Relaxed surfaces of Bi2SO5 (P1)

Miller indices refer to the conventional cell with roughly a = 4.2 Å, b = 4.3 Å, c = 7.2 Å, alpha = 106.4°, beta = 99.8°, gamma = 90.8°. A slab's termination, or an adsorbate's site, needn't be the most stable one. Unless it was free, the lattice is the bulk crystal's, which may come from another functional.

A (20-1) slab (24 Bi, 60 O and 12 S atoms), relaxed in r2SCAN+rVV10 with the first 34 atoms held:
96
Lattice="8.3918 0 0 0.3316 13.1314 0 0 0 26.7115" pbc="T T F"
O 1.313 2.923 11.314
O 5.509 2.923 11.314
Bi 3.986 0.518 11.536
Bi 8.182 0.518 11.536
O 3.429 7.906 11.795
O 7.625 7.906 11.795
O 1.117 9.41 11.78
O 5.313 9.41 11.78
S 3.812 9.405 11.89
S 8.008 9.405 11.89
O 1.897 12.441 11.884
O 6.093 12.441 11.884
Bi 3.991 4.782 11.992
Bi 8.187 4.782 11.992
O 1.7 5.864 11.965
O 5.896 5.864 11.965
O 3.514 9.714 13.356
O 7.71 9.714 13.356
Bi 1.991 7.308 13.578
Bi 6.187 7.308 13.578
O 1.102 1.564 13.837
O 5.298 1.564 13.837
O 2.987 3.068 13.822
O 7.183 3.068 13.822
S 1.486 3.064 13.932
S 5.681 3.064 13.932
O 3.766 6.1 13.926
O 7.962 6.1 13.926
Bi 1.996 11.572 14.034
Bi 6.192 11.572 14.034
O 3.901 12.654 14.007
O 8.097 12.654 14.007
O 1.188 3.372 15.398
O 5.383 3.372 15.398
O 0.257 2.019 7.265
Bi 8.291 0.025 7.606
S 4.266 8.731 7.579
S 8.502 9.052 7.623
O 5.738 8.474 7.732
O 3.611 7.324 7.823
O 5.747 12.16 7.776
O 1.59 9.251 7.877
O 2.22 12.213 7.86
Bi 3.769 0.238 7.995
Bi 3.975 5.01 7.962
Bi 8.278 4.131 8.065
O 7.92 10.382 8.13
O 1.747 5.373 8.169
O 6.109 5.424 8.215
O 8.16 8.018 8.751
O 3.972 9.529 8.92
O 3.01 2.903 9.514
O 5.329 1.238 9.635
Bi 2.216 10.844 9.646
Bi 6.303 11.131 9.6
O 1.356 1.165 9.732
O 7.225 2.749 9.671
Bi 1.768 6.86 9.735
Bi 6.288 6.952 9.669
O 8.085 12.503 9.699
S 1.56 2.675 9.829
S 5.708 2.739 9.816
O 3.844 5.703 9.918
O 8.172 5.661 9.941
O 4.014 12.277 9.862
Bi 3.663 1.014 15.624
Bi 7.893 0.949 15.674
O 6.857 8.598 15.715
O 5.768 6.206 15.817
O 1.592 6.287 15.795
O 0.81 9.247 15.806
O 6.01 12.98 15.85
O 1.835 12.961 15.91
Bi 3.801 5.104 16.048
Bi 7.936 5.175 15.99
O 3.476 8.67 16.085
S 7.818 9.78 16.15
S 3.562 10.185 16.382
O 5.018 10.376 16.779
Bi 1.82 7.653 17.422
O 8.125 12.787 17.424
Bi 5.958 7.572 17.478
O 3.942 12.998 17.493
O 7.91 6.652 17.562
O 7.671 9.791 17.644
O 3.68 6.509 17.672
O 2.732 10.337 17.66
Bi 6.006 12.376 17.899
O 5.826 1.672 18.036
O 1.386 1.806 17.956
O 3.616 2.864 17.982
O 5.74 4.109 18.026
Bi 1.881 12.582 18.075
S 5.213 2.896 18.692
S 2.231 2.532 18.998
O 2.712 1.543 19.967

A (11-1) slab (8 Bi, 20 O and 4 S atoms), relaxed in r2SCAN+rVV10 with the first 14 atoms held:
32
Lattice="5.9628 0 0 2.6071 6.5571 0 0 0 25.9316" pbc="T T F"
O 2.287 1.385 11.134
S 2.387 2.901 11.44
Bi 6.032 0.623 11.456
Bi 5.402 4.857 11.717
O 7.107 3.132 12.296
O 3.551 3.01 12.389
O 3.816 6.081 12.947
O 6.72 6.064 12.985
O 5.328 1.664 14.011
Bi 3.111 0.903 14.333
S 5.428 3.181 14.317
Bi 2.48 5.136 14.594
O 4.185 3.412 15.174
O 6.592 3.29 15.266
O 4.156 2.376 7.1
O 7.869 6.224 7.694
S 5.254 2.891 7.99
O 4.93 4.373 8.256
Bi 3.54 0.409 8.547
Bi 2.554 4.628 8.861
O 4.855 2.163 9.369
O 3.713 5.782 10.19
O 6.924 5.777 10.214
O 3.939 6.257 15.836
O 6.832 6.318 15.79
O 2.502 1.988 16.764
Bi 0.515 1.221 17.308
Bi 5.309 5.235 17.306
S 2.544 3.456 17.356
O 3.85 3.503 18.107
O 1.372 3.374 18.321
O 4.184 6.505 18.519

A (11-1) slab (12 Bi, 30 O and 6 S atoms), relaxed in r2SCAN+rVV10 with the first 18 atoms held:
48
Lattice="5.9628 0 0 2.6071 6.5571 0 0 0 31.6865" pbc="T T F"
O 3.816 6.081 12.947
O 6.72 6.064 12.985
O 5.328 1.664 14.011
Bi 3.111 0.903 14.333
S 5.428 3.181 14.317
Bi 2.48 5.136 14.594
O 4.185 3.412 15.174
O 6.592 3.29 15.266
O 6.857 6.361 15.824
O 3.798 6.344 15.862
O 2.407 1.944 16.889
Bi 6.152 1.182 17.211
S 2.507 3.461 17.195
Bi 5.521 5.416 17.472
O 3.67 3.57 18.144
O 7.226 3.691 18.051
O 1.328 0.083 18.702
O 4.232 0.066 18.74
O 4.129 2.384 7.059
O 7.837 6.239 7.72
S 5.192 2.902 7.99
O 4.83 4.379 8.266
Bi 3.464 0.427 8.498
Bi 2.484 4.596 8.838
O 4.77 2.158 9.342
O 6.799 5.813 10.208
O 3.568 5.691 10.265
O 2.18 1.382 10.754
S 2.395 2.801 11.289
Bi 5.845 0.561 11.495
Bi 5.326 4.892 11.669
O 7.081 3.072 12.079
O 3.503 2.714 12.315
O 5.379 2.251 19.881
Bi 3.169 1.409 20.144
S 5.592 3.75 20.144
Bi 2.479 5.668 20.31
O 6.862 3.776 20.965
O 4.487 4.125 21.142
O 4.314 0.225 21.509
O 1.39 0.264 21.551
O 2.61 2.444 22.59
Bi 6.481 1.734 22.995
Bi 5.24 5.694 23.09
S 2.614 3.924 23.156
O 3.907 3.979 23.956
O 7.378 3.857 24.079
O 1.381 0.361 24.239
